Relaxed crystal structures

Th2Co15Zn2 (R-3m), relaxed in r2SCAN:
{"group": "R-3m", "cell": {"a": 8.398, "c": 12.289}, "sites": [["Th", "6c", 0, 0, 0.3485], ["Zn", "6c", 0, 0, 0.1003], ["Co", "9d", 0.5, 0, 0.5], ["Co", "18f", 0.283, 0, 0], ["Co", "18h", 0.1678, 0.8322, 0.1807]]}

Th2Co15Ni2 (R-3m), relaxed in r2SCAN:
{"group": "R-3m", "cell": {"a": 8.395, "c": 12.124}, "sites": [["Th", "6c", 0, 0, 0.3344], ["Ni", "6c", 0, 0, 0.0996], ["Co", "9d", 0.5, 0, 0.5], ["Co", "18f", 0.2775, 0, 0], ["Co", "18h", 0.1677, 0.8323, 0.1739]]}

Th2Co15Cu2 (R-3m), relaxed in r2SCAN:
{"group": "R-3m", "cell": {"a": 8.428, "c": 12.209}, "sites": [["Th", "6c", 0, 0, 0.3371], ["Cu", "6c", 0, 0, 0.098], ["Co", "9d", 0.5, 0, 0.5], ["Co", "18f", 0.2804, 0, 0], ["Co", "18h", 0.1685, 0.8315, 0.1714]]}

Li2Th2Co15 (R-3m), relaxed in r2SCAN:
{"group": "R-3m", "cell": {"a": 8.442, "c": 12.173}, "sites": [["Th", "6c", 0, 0, 0.3364], ["Li", "6c", 0, 0, 0.0908], ["Co", "9d", 0.5, 0, 0.5], ["Co", "18f", 0.2876, 0, 0], ["Co", "18h", 0.1686, 0.8314, 0.17]]}

Th2Co15Cu2 (R-3m), relaxed in PBE:
{"group": "R-3m", "cell": {"a": 8.411, "c": 12.162}, "sites": [["Th", "6c", 0, 0, 0.3438], ["Cu", "6c", 0, 0, 0.0999], ["Co", "9d", 0.5, 0, 0.5], ["Co", "18f", 0.2853, 0, 0], ["Co", "18h", 0.1661, 0.8339, 0.1809]]}
